Relaxed structures: amorphous Zr56Ni44

A learned potential made each cell by melting and quenching, and DFT then relaxed it at 0 K.

A cell of the glass, with its volume free (44 Ni and 56 Zr atoms), relaxed in r2SCAN:
100
Lattice="12.0113 0 0 0 12.0113 0 0 0 12.0113" pbc="T T T"
Zr 5.779 7.146 0.242
Zr 9.727 6.833 0.37
Ni 7.256 1.889 0.477
Ni 2.493 3.614 0.622
Zr 3.389 9.517 0.614
Zr 8.734 11.765 0.829
Zr 0.156 5.026 1.03
Zr 10.951 9.598 0.983
Zr 5.598 11.779 1.134
Zr 2.687 0.807 1.204
Zr 9.97 2.603 1.443
Zr 2.946 6.407 1.435
Zr 5.082 2.918 1.71
Ni 0.559 7.62 1.702
Ni 6.129 9.375 1.651
Ni 0.662 2.448 1.922
Ni 1.327 10.23 1.86
Ni 9.566 4.968 2.011
Ni 5.208 5.397 2.303
Ni 7.473 3.826 2.394
Zr 11.899 0.183 2.497
Ni 4.495 8.029 2.69
Zr 8.461 9.173 2.676
Zr 7.457 6.409 2.98
Zr 2.414 3.845 3.197
Zr 10.76 6.815 3.349
Ni 9.42 11.642 3.275
Zr 7.558 1.517 3.413
Ni 11.542 4.031 3.445
Ni 6.793 11.097 3.392
Ni 4.995 1.04 3.496
Ni 2.458 1.085 3.639
Zr 3.929 10.706 3.564
Ni 1.265 6.024 3.755
Zr 1.839 8.507 3.791
Ni 10.331 1.76 4.037
Zr 10.939 9.917 4.41
Ni 1.464 11.007 4.468
Zr 6.065 4.136 4.589
Zr 9.233 4.066 4.63
Zr 3.999 6.385 4.572
Zr 6.223 8.657 4.715
Ni 8.373 10.361 5.148
Zr 0.622 2.089 5.159
Zr 3.791 2.348 5.433
Ni 11.554 7.724 5.678
Zr 5.865 11.796 5.77
Ni 6.744 2.141 5.937
Ni 2.511 4.658 5.855
Zr 0.013 5.068 5.914
Zr 9.005 7.751 5.88
Ni 11.648 11.912 5.905
Ni 1.875 7.174 6.089
Zr 9.179 0.644 6.199
Zr 4.048 9.241 6.504
Zr 2.693 0.085 6.836
Ni 10.644 2.815 6.753
Zr 0.941 9.692 6.773
Ni 4.953 4.193 6.88
Zr 6.688 6.304 6.904
Ni 9.615 5.407 6.981
Ni 10.268 9.96 7.083
Zr 7.465 10.082 7.513
Zr 7.978 3.438 7.696
Zr 3.629 6.37 7.71
Zr 2.153 3.091 7.991
Ni 1.155 5.623 8.127
Ni 7.52 0.746 8.155
Zr 5.1 1.718 8.16
Zr 11.859 0.778 8.343
Zr 11.146 7.494 8.296
Ni 5.212 11.022 8.514
Ni 1.74 7.887 8.646
Ni 8.685 8.44 8.784
Zr 11.164 4.125 8.853
Zr 5.812 8.132 9.164
Ni 0.164 9.859 9.189
Zr 3.082 9.891 9.363
Ni 2.348 0.919 9.542
Zr 5.535 4.912 9.469
Zr 8.516 6.026 9.538
Zr 9.838 10.835 9.73
Ni 6.819 2.643 9.972
Zr 9.405 2.005 10.238
Zr 6.761 0.019 10.401
Zr 2.301 5.204 10.468
Ni 11.697 6.004 10.494
Ni 10.386 8.435 10.573
Ni 3.739 7.357 10.681
Zr 4.13 2.327 10.911
Ni 4.02 11.76 10.907
Zr 0.547 2.423 11.12
Zr 0.999 8.068 11.148
Ni 5.368 9.711 11.06
Zr 0.971 11.264 11.131
Ni 10.081 4.336 11.384
Zr 7.897 9.171 11.48
Ni 10.943 0.496 11.792
Zr 7.491 4.399 11.948
Ni 4.552 4.831 11.908

A cell of the glass, with its volume free (44 Ni and 56 Zr atoms), relaxed in r2SCAN:
100
Lattice="12.0172 0 0 0 12.0172 0 0 0 12.0172" pbc="T T T"
Zr 2.877 5.884 0.206
Zr 6.824 3.455 0.544
Zr 9.929 4.806 0.505
Ni 5.42 5.618 0.49
Zr 0.503 11.766 0.614
Zr 9.79 1.707 0.664
Zr 0.835 3.176 0.767
Ni 3.123 0.156 1.15
Zr 2.652 9.151 1.298
Ni 7.308 10.089 1.264
Zr 9.281 7.854 1.454
Zr 3.95 2.802 1.667
Ni 7.666 5.797 1.748
Zr 5.819 7.943 1.809
Ni 11.792 9.194 1.783
Zr 0.42 6.247 1.934
Zr 9.737 10.99 1.854
Zr 6.686 0.552 1.991
Ni 4.927 10.398 2.221
Ni 3.529 6.758 2.494
Ni 1.893 1.756 2.894
Ni 11.426 3.87 2.923
Ni 2.166 4.314 2.869
Ni 9.984 5.89 3.033
Zr 8.703 3.516 3.094
Zr 11.445 1.284 3.188
Zr 5.572 5.097 3.192
Ni 6.197 2.571 3.334
Ni 1.445 8.041 3.373
Ni 8.672 9.38 3.495
Zr 3.848 0.115 3.578
Zr 0.934 10.716 3.637
Zr 11.016 8.117 4.234
Zr 3.591 9.047 4.332
Zr 6.474 10.05 4.312
Zr 7.842 6.92 4.369
Ni 10.56 10.785 4.41
Ni 0.27 5.793 4.46
Ni 5.248 7.298 4.683
Zr 2.832 5.936 4.76
Zr 8.724 0.525 4.869
Zr 4.065 2.865 4.908
Ni 10.262 2.634 5
Ni 6.219 0.942 5.127
Ni 1.961 0.688 5.245
Zr 0.934 3.215 5.153
Zr 7.338 3.487 5.748
Zr 10.167 5.126 5.686
Ni 1.221 8.052 5.802
Zr 9.03 9.44 6.139
Zr 11.648 0.353 6.376
Zr 4.58 11.723 6.466
Ni 6.422 8.471 6.568
Ni 7.042 10.955 6.631
Zr 5.408 5.375 6.693
Ni 11.519 9.752 6.661
Zr 1.97 10.388 6.726
Ni 10.783 7.314 6.801
Ni 5.071 2.409 7.118
Ni 3.091 4.297 7.112
Zr 1.075 5.918 7.216
Zr 3.81 7.954 7.187
Zr 9.993 2.625 7.482
Zr 2.521 1.696 7.657
Ni 0.358 3.395 7.701
Zr 8.107 6.728 7.74
Zr 7.204 1.107 7.753
Ni 8.046 4.22 8.183
Ni 0.812 8.36 8.267
Ni 7.921 9.423 8.4
Zr 9.557 11.562 8.651
Ni 6.029 7.683 8.929
Zr 5.593 10.236 8.862
Ni 3.129 11.209 8.922
Zr 10.316 8.566 8.994
Ni 5.032 0.726 9.196
Zr 10.641 5.378 9.197
Zr 5.644 3.204 9.434
Zr 0.459 10.647 9.413
Zr 4.282 5.952 9.481
Ni 1.696 6.578 9.645
Zr 0.004 1.413 9.681
Zr 1.773 4.021 9.781
Zr 3.062 8.695 10.075
Zr 8.758 2.732 10.167
Ni 11.21 3.461 10.666
Zr 7.362 5.828 10.693
Zr 3.003 1.284 10.806
Zr 7.659 8.931 10.933
Zr 7.526 0.069 10.961
Ni 10.275 11.853 11.029
Ni 9.762 7.054 11.05
Ni 2.3 10.776 11.22
Ni 4.052 3.739 11.326
Ni 5.181 7.914 11.279
Ni 0.208 5.578 11.405
Zr 0.26 8.178 11.394
Ni 10.252 9.603 11.575
Ni 5.394 1.458 11.678
Zr 4.983 10.759 11.776

A cell of the glass, with its volume free (44 Ni and 56 Zr atoms), relaxed in r2SCAN:
100
Lattice="12.0172 0 0 0 12.0172 0 0 0 12.0172" pbc="T T T"
Ni 6.312 9.363 0.096
Zr 3.639 9.85 0.189
Zr 9.395 2.87 0.566
Ni 9.48 5.678 0.677
Ni 8.786 9.679 0.662
Ni 5.568 11.628 0.658
Zr 4.91 7.034 0.83
Ni 2.607 5.707 0.925
Zr 11.997 5.437 0.994
Zr 4.217 3.775 1.239
Zr 10.873 8.475 1.416
Ni 1.772 3.382 1.466
Zr 1.312 11.183 1.464
Zr 10.303 11.77 1.494
Zr 6.581 1.877 1.873
Zr 2.092 8.054 2.087
Ni 6.541 5.531 2.193
Ni 5.038 9.288 2.356
Zr 7.3 10.692 2.541
Ni 1.852 1.336 2.627
Zr 7.976 7.562 2.678
Zr 11.51 2.894 2.816
Zr 4.277 11.738 2.833
Zr 8.732 4.477 3.017
Ni 10.421 6.5 2.976
Ni 0.239 9.79 3.248
Ni 4.964 4.631 3.545
Zr 2.043 5.142 3.491
Zr 9.037 1.222 3.852
Zr 3.655 2.389 4.031
Zr 4.783 7.315 3.951
Zr 9.801 9.895 4.121
Zr 12.004 0.21 4.154
Ni 6.419 0.52 4.242
Ni 11.378 4.766 4.522
Zr 0.161 7.626 4.577
Zr 2.659 9.854 4.693
Zr 6.51 3.011 4.785
Ni 5.598 10.081 4.784
Ni 1.275 2.89 4.866
Ni 6.947 5.764 4.912
Ni 2.471 0.407 5.027
Ni 2.634 7.069 5.367
Ni 7.902 11.089 5.427
Ni 8.791 3.81 5.52
Zr 7.317 8.394 5.539
Zr 9.539 6.347 5.627
Ni 0.124 10.155 5.814
Zr 4.265 4.947 5.926
Zr 10.942 2.647 6.03
Zr 4.915 0.143 6.261
Ni 10.224 11.904 6.26
Ni 0.535 0.642 6.531
Zr 0.95 5.171 6.549
Zr 8.147 1.31 6.905
Zr 4.439 8.73 6.928
Ni 5.221 2.622 7.085
Zr 2.412 2.443 7.22
Ni 5.986 6.793 7.231
Zr 10.021 9.384 7.258
Zr 1.432 8.138 7.425
Zr 7.128 4.463 7.489
Zr 2.297 11.121 7.546
Ni 11.059 7.076 7.72
Zr 7.1 10.31 7.819
Ni 11.784 10.963 8.131
Zr 10.285 4.689 8.282
Zr 3.602 5.81 8.513
Zr 8.233 7.216 8.522
Ni 0.589 3.574 8.648
Ni 3.887 0.973 8.674
Ni 6.423 0.977 8.757
Zr 11.316 1.325 8.796
Ni 8.961 11.851 8.92
Ni 0.73 5.963 9.18
Ni 3.065 9.167 9.275
Ni 0.249 8.929 9.421
Zr 4.897 3.133 9.674
Ni 6.345 5.627 9.655
Ni 1.93 1.717 9.764
Zr 8.299 2.526 9.797
Zr 4.919 11.147 9.82
Zr 5.438 8.077 9.888
Ni 8.001 9.422 10.071
Ni 8.749 5.133 10.317
Zr 1.47 11.212 10.376
Zr 10.818 7.049 10.46
Zr 10.43 10.359 10.551
Zr 1.956 4.165 10.802
Ni 11.061 4.213 10.808
Zr 2.159 7.367 10.851
Ni 10.066 0.901 10.967
Ni 4.264 5.473 10.972
Zr 7.716 11.789 11.324
Ni 6.088 1.803 11.393
Zr 7.929 7.384 11.66
Zr 0.244 1.884 11.899
Zr 6.803 4.433 11.911
Ni 0.652 9.093 11.85
Zr 3.463 1.1 11.988

A cell of the glass, with its volume free (44 Ni and 56 Zr atoms), relaxed in r2SCAN:
100
Lattice="12.0071 0 0 0 12.0071 0 0 0 12.0071" pbc="T T T"
Zr 6.932 5.047 0.025
Ni 10.91 8.181 0.055
Zr 3.804 5.353 0.243
Ni 7.304 2.325 0.264
Zr 10.777 10.662 0.402
Ni 9.852 1.144 0.836
Zr 8.272 8.05 0.818
Zr 4.058 11.79 0.778
Zr 3.624 8.438 1.121
Zr 10.949 5.874 1.298
Ni 8.415 10.608 1.259
Zr 0.601 0.803 1.534
Ni 1.787 6.172 1.591
Ni 6.086 9.475 1.642
Ni 11.36 3.193 1.732
Zr 2.705 2.859 1.824
Zr 6.842 0.343 1.95
Ni 8.324 5.598 2.098
Zr 0.69 8.565 2.071
Ni 2.154 10.675 2.076
Zr 8.821 3.077 2.33
Ni 10.183 9.275 2.509
Zr 5.731 3.269 2.63
Zr 5.965 6.802 2.566
Ni 3.829 5.05 2.725
Ni 4.345 1.147 2.962
Zr 9.939 0.047 3.21
Ni 0.162 10.764 3.453
Zr 0.76 4.831 3.596
Zr 4.53 10.15 3.554
Ni 0.578 2.299 3.678
Ni 10.241 4.785 3.732
Zr 9.346 7.274 3.726
Zr 7.676 9.942 3.898
Zr 3.051 7.078 3.983
Ni 7.944 1.505 4.207
Zr 2.312 0.409 4.293
Ni 2.133 9.564 4.289
Zr 7.664 4.987 4.787
Ni 5.147 5.332 4.814
Ni 10.329 9.871 4.832
Zr 3.36 3.456 4.862
Zr 0.041 7.872 4.942
Zr 5.8 0.569 5.112
Ni 11.639 0.61 5.133
Zr 9.935 2.642 5.341
Zr 5.793 7.855 5.534
Ni 1.371 5.744 5.993
Zr 0.775 2.931 6.28
Ni 2.357 8.157 6.262
Ni 6.604 10.156 6.311
Zr 10.638 5.532 6.448
Zr 0.713 10.695 6.387
Zr 9.277 11.608 6.359
Zr 8.605 7.746 6.583
Zr 3.973 10.272 6.553
Ni 7.818 1.794 6.758
Zr 5.736 3.3 6.8
Ni 8.359 4.136 7.029
Zr 3.718 5.994 6.974
Ni 6.378 5.896 7.083
Ni 10.584 9.187 7.144
Zr 3.069 1.154 7.297
Ni 0.23 7.464 7.452
Ni 11.619 0.881 7.624
Ni 3.193 3.649 7.794
Zr 6.292 0.216 8.225
Zr 10.478 3.09 8.471
Ni 9.214 0.786 8.63
Zr 1.128 5.25 8.646
Zr 7.983 9.794 8.567
Zr 1.997 8.761 8.672
Zr 5.401 8.106 8.775
Ni 1.464 11.683 8.848
Ni 1.219 2.458 8.891
Zr 8.259 5.573 9.024
Ni 4.748 2.221 9.144
Zr 10.977 10.64 9.114
Zr 5.227 4.968 9.445
Zr 7.297 2.73 9.549
Zr 10.431 7.644 9.464
Zr 3.871 11.104 9.524
Ni 3.366 6.619 9.855
Ni 11.083 5.289 10.134
Ni 2.881 4.033 10.178
Ni 7.557 7.675 10.231
Zr 11.658 1.077 10.555
Ni 3.695 8.848 10.726
Zr 2.791 1.614 10.809
Zr 8.439 0.189 10.907
Ni 9.003 9.597 10.917
Ni 5.724 0.738 10.995
Zr 1.166 7.183 11.236
Zr 6.245 10.016 11.243
Zr 1.565 10.442 11.411
Ni 5.083 3.071 11.548
Zr 9.581 3.49 11.456
Ni 9.239 6.144 11.457
Zr 0.686 3.866 11.574
Ni 5.542 7.331 11.698

A cell of the glass, with its volume free (44 Ni and 56 Zr atoms), relaxed in r2SCAN:
100
Lattice="12.0118 0 0 0 12.0118 0 0 0 12.0118" pbc="T T T"
Zr 9.88 5.026 0.196
Ni 4.484 0.72 0.43
Ni 2.134 1.612 0.65
Ni 6.552 2.826 0.665
Zr 2.793 10.842 0.823
Ni 5.776 10.576 0.949
Ni 2.35 8.284 1.161
Zr 11.915 9.279 1.187
Zr 9.697 11.452 1.284
Zr 7.063 5.223 1.64
Ni 6.516 8.163 1.643
Zr 4.31 3.161 1.726
Zr 9.117 7.722 1.701
Zr 0.686 5.394 1.848
Zr 3.945 6.316 1.971
Zr 8.948 2.352 2.057
Zr 6.109 0.676 2.369
Ni 11.36 3.224 2.354
Zr 0.335 0.256 2.509
Ni 3.288 0.553 2.901
Ni 11.238 7.109 2.999
Zr 4.483 9.41 3.018
Zr 1.768 2.861 3.075
Ni 6.623 3.095 3.139
Ni 1.675 10.164 3.137
Zr 7.617 10.082 3.241
Zr 9.745 4.986 3.589
Zr 1.64 7.69 3.71
Ni 5.045 4.923 3.775
Ni 9.584 11.999 3.888
Ni 2.715 5.113 4.016
Zr 10.744 9.651 4.041
Zr 6.559 7.199 4.153
Ni 9.089 7.479 4.255
Ni 0.212 4.966 4.364
Ni 5.519 11.555 4.471
Ni 4.065 7.288 4.666
Zr 4.523 2.193 4.827
Zr 11.059 2.223 4.844
Zr 7.78 1.422 4.898
Ni 1.826 1.34 5.102
Ni 0.164 11.628 5.059
Zr 7.115 4.439 5.211
Zr 2.972 11.114 5.152
Ni 5.645 9.3 5.425
Ni 0.879 9.242 5.715
Ni 7.787 10.935 5.665
Zr 11.326 7.129 5.843
Ni 1.861 6.477 6.011
Zr 1.687 3.763 6.124
Ni 9.145 5.885 6.122
Zr 4.359 5.3 6.41
Zr 8.354 8.564 6.512
Zr 10.126 11.727 6.568
Ni 8.812 3.247 6.702
Ni 5.826 7.282 6.749
Ni 0.273 1.498 7.016
Zr 3.366 8.459 6.95
Zr 5.694 11.453 7.018
Ni 7.938 0.978 7.302
Zr 10.98 4.428 7.341
Ni 10.667 9.328 7.455
Zr 3.242 1.291 7.573
Zr 6.028 2.898 7.559
Zr 0.967 10.938 7.621
Zr 7.611 5.735 8.029
Ni 0.773 8.262 8.072
Ni 3.471 10.736 8.183
Ni 3.501 3.771 8.392
Zr 1.688 5.955 8.607
Zr 10.479 6.934 8.936
Zr 5.961 8.693 8.864
Zr 8.247 11.007 8.875
Zr 9.603 1.983 9.013
Zr 1.041 2.864 9.029
Ni 6.421 1.109 9.172
Ni 8.639 8.53 9.208
Ni 11.673 0.508 9.329
Ni 9.475 4.485 9.646
Zr 4.704 5.885 9.575
Zr 2.365 9.07 10.063
Zr 11.108 9.962 10.063
Zr 2.02 0.325 10.324
Ni 11.845 4.746 10.301
Zr 4.921 11.149 10.293
Zr 4.447 2.347 10.439
Zr 7.089 3.863 10.432
Ni 9.797 0.087 10.838
Zr 7.525 6.805 10.915
Ni 2.955 6.629 11.442
Zr 0.448 6.988 11.38
Ni 10.009 8.065 11.35
Zr 7.31 0.719 11.497
Ni 9.05 2.605 11.519
Zr 2.28 4.211 11.504
Zr 7.845 9.69 11.643
Zr 4.894 8.327 11.841
Zr 11.58 2.199 11.9
Ni 5.009 4.893 11.9
Ni 0.18 11.615 11.915

A cell of the glass, with its volume free (44 Ni and 56 Zr atoms), relaxed in r2SCAN:
100
Lattice="12.0197 0 0 0 12.0197 0 0 0 12.0197" pbc="T T T"
Zr 9.673 11.953 0.012
Zr 3.781 2.743 0.077
Ni 11.138 8.522 0.106
Zr 1.677 7.287 0.618
Zr 10.909 6.07 0.667
Zr 6.703 8.654 0.79
Ni 4.318 7.24 0.897
Ni 8.402 6.697 0.969
Ni 11.274 3.606 1.078
Zr 0.266 10.523 1.325
Ni 8.081 1.503 1.502
Zr 2.775 0.082 1.667
Zr 8.629 4.102 1.682
Ni 7.673 11.011 1.672
Ni 2.58 9.388 1.779
Ni 6.051 3.624 1.89
Ni 5.103 10.624 1.939
Zr 9.408 9.09 2.016
Zr 3.806 5.171 2.135
Zr 1.4 2.829 2.222
Ni 0.894 5.347 2.19
Zr 5.783 1.011 2.345
Zr 10.487 1.368 2.434
Ni 3.794 2.621 2.733
Ni 2.435 7.199 3.08
Zr 4.63 8.417 3.143
Zr 6.893 6.327 3.209
Ni 9.578 6.322 3.205
Zr 11.884 7.803 3.237
Ni 0.694 0.498 3.49
Ni 6.974 9.388 3.523
Zr 10.995 4.192 3.896
Zr 8.086 2.753 4.216
Zr 2.118 10.118 4.239
Zr 11.129 10.579 4.277
Zr 8.201 11.606 4.275
Zr 5.127 3.729 4.545
Zr 1.867 4.705 4.651
Zr 2.814 1.394 4.81
Ni 10.46 1.198 4.92
Zr 5.107 10.869 4.932
Zr 9.132 8.36 4.973
Ni 6.212 1.222 5.143
Ni 0.495 2.372 5.154
Ni 1.435 7.574 5.202
Ni 11.337 6.282 5.322
Zr 4.035 6.642 5.423
Ni 6.388 7.743 5.401
Zr 8.588 5.503 5.614
Ni 0.705 11.969 5.884
Ni 7.328 9.816 6.14
Ni 6.171 5.343 6.199
Ni 3.178 8.915 6.268
Ni 8.369 1.343 6.376
Ni 4.463 1.531 6.733
Ni 0.358 4.263 6.712
Zr 10.115 3.173 6.913
Zr 0.36 9.188 6.893
Zr 3.065 11.373 7.249
Zr 10.372 11.916 7.173
Zr 6.544 3.022 7.335
Zr 3.474 3.896 7.305
Ni 5.282 9.315 7.273
Zr 1.715 6.388 7.417
Ni 7.675 7.36 7.477
Zr 6.711 11.808 7.628
Zr 10.624 6.343 7.662
Zr 9.261 9.198 7.887
Zr 0.98 1.961 7.966
Zr 5.32 6.415 8.289
Ni 0.687 11.34 8.305
Zr 8.045 4.885 8.789
Zr 3.003 8.771 8.9
Ni 0.977 4.636 9.049
Zr 4.514 1.531 9.322
Zr 8.734 1.727 9.32
Zr 6.611 9.16 9.438
Ni 4.641 10.902 9.41
Ni 8.826 11.202 9.461
Ni 11.09 0.901 9.599
Ni 5.086 4.017 9.741
Ni 2.452 3.011 9.905
Zr 0.274 7.247 9.876
Zr 10.829 4.146 10.045
Zr 11.226 10.181 10.049
Zr 3.145 5.614 10.381
Zr 9.018 7.297 10.442
Zr 2.149 11.739 10.379
Ni 5.061 7.567 10.615
Ni 1.403 9.335 11.18
Ni 8.695 4.788 11.314
Zr 6.767 11.62 11.256
Zr 6.875 2.695 11.432
Ni 8.741 9.643 11.413
Zr 0.482 1.875 11.502
Ni 4.465 0.289 11.733
Ni 9.687 2.426 11.724
Ni 1.187 4.606 11.741
Zr 3.996 9.647 11.698
Zr 6.16 5.599 11.855
